Relaxed structures: Ir(111) on Ta2O5(111) (B-type pentoxide structure)

The metal film is strained to fit the substrate, and the learned potential PET-MAD placed it. DFT then relaxed the substrate's upper half and the film's two nearest planes, with the rest of the film rigid.

The substrate's slab alone (30 O and 12 Ta atoms), relaxed in r2SCAN+rVV10:
42
Lattice="6.8346 0 0 -0.4528 7.3254 0 0 0 28.9306" pbc="T T F"
O 2.643 1.044 5.5
O 0.061 6.979 5.936
O 2.413 4.797 5.952
O 0.587 2.85 6.247
Ta 2.49 2.67 6.421
O 4.475 2.781 6.409
Ta 2.071 6.576 6.381
O 3.934 6.971 7.013
O 5.806 4.953 7.202
Ta 5.79 6.835 7.433
Ta 5.96 3.128 7.468
O 1.188 6.394 7.989
O 2.382 2.05 8.139
O 6.637 1.28 8.318
O 0.588 3.772 9.036
O 4.845 3.111 9.109
O 5.779 6.126 9.492
Ta 1.219 1.891 9.84
O 2.915 5.445 9.83
Ta 1.007 5.528 9.813
O 1.555 0.135 10.263
O 4.431 0.711 10.404
O 2.631 2.698 10.836
Ta 4.566 2.664 10.826
Ta 4.35 6.279 10.811
O 6.557 2.119 11.063
O 0.64 5.051 11.563
O 4.916 4.396 11.655
O 5.678 6.857 12.307
O 3.092 6.136 12.487
O 4.501 1.791 12.822
O 1.655 1.273 13.117
Ta 6.526 1.282 13.229
Ta 6.378 5.016 13.222
O 6.571 3.217 13.563
Ta 3.127 1.743 14.075
Ta 2.983 5.636 14.209
O 1 5.573 14.254
O 4.854 5.326 14.395
O 2.885 3.531 14.568
O 6.24 0.812 14.873
O 3.372 0.1 15.029

The substrate's slab alone (30 O and 12 Ta atoms), relaxed in r2SCAN+rVV10:
42
Lattice="6.8346 0 0 -0.4528 7.3254 0 0 0 28.9306" pbc="T T F"
O 2.643 1.044 5.5
O 0.061 6.979 5.936
O 2.413 4.797 5.952
O 0.587 2.85 6.247
Ta 2.49 2.67 6.421
O 4.475 2.781 6.409
Ta 2.071 6.576 6.381
O 3.934 6.971 7.013
O 5.806 4.953 7.202
Ta 5.79 6.835 7.433
Ta 5.96 3.128 7.468
O 1.188 6.394 7.989
O 2.382 2.05 8.139
O 6.637 1.28 8.318
O 0.588 3.772 9.036
O 4.845 3.111 9.109
O 5.779 6.126 9.492
Ta 1.219 1.891 9.84
O 2.915 5.445 9.83
Ta 1.007 5.528 9.813
O 1.555 0.135 10.263
O 4.431 0.711 10.404
O 2.602 2.733 10.811
Ta 4.529 2.683 10.839
Ta 4.335 6.288 10.827
O 6.577 2.06 11.168
O 4.949 4.407 11.632
O 0.685 5.067 11.561
O 5.734 6.898 12.345
O 3.158 6.123 12.532
O 4.341 1.796 12.663
Ta 6.573 1.354 13.222
Ta 6.421 5.06 13.211
O 6.568 3.235 13.466
O 1.595 1.213 13.639
Ta 3.052 5.515 14.248
Ta 3.457 1.607 14.268
O 1.064 5.409 14.27
O 4.954 5.336 14.426
O 5.471 1.205 14.716
O 3.12 3.386 14.706
O 2.893 7.147 15.161

The strained film alone (32 Ir atoms), relaxed in r2SCAN+rVV10:
32
Lattice="6.8346 0 0 -0.4528 7.3254 0 0 0 28.9306" pbc="T T F"
Ir 1.489 0.588 17.292
Ir 3.996 1.504 17.292
Ir 6.502 2.42 17.292
Ir 2.174 3.335 17.292
Ir 4.68 4.251 17.292
Ir 0.352 5.167 17.292
Ir 2.858 6.082 17.292
Ir 5.365 6.998 17.292
Ir 2.984 0.296 19.475
Ir 5.49 1.212 19.475
Ir 1.162 2.127 19.475
Ir 3.669 3.043 19.475
Ir 6.175 3.959 19.475
Ir 1.847 4.875 19.475
Ir 4.353 5.79 19.475
Ir 0.025 6.706 19.475
Ir 0.137 0.91 21.651
Ir 2.644 1.826 21.651
Ir 5.15 2.742 21.651
Ir 0.822 3.657 21.651
Ir 3.328 4.573 21.651
Ir 5.835 5.489 21.651
Ir 1.506 6.404 21.651
Ir 4.013 7.32 21.651
Ir 1.58 0.605 23.865
Ir 4.086 1.521 23.865
Ir 6.593 2.437 23.865
Ir 2.264 3.352 23.865
Ir 4.771 4.268 23.865
Ir 0.443 5.184 23.865
Ir 2.949 6.099 23.865
Ir 5.455 7.015 23.865
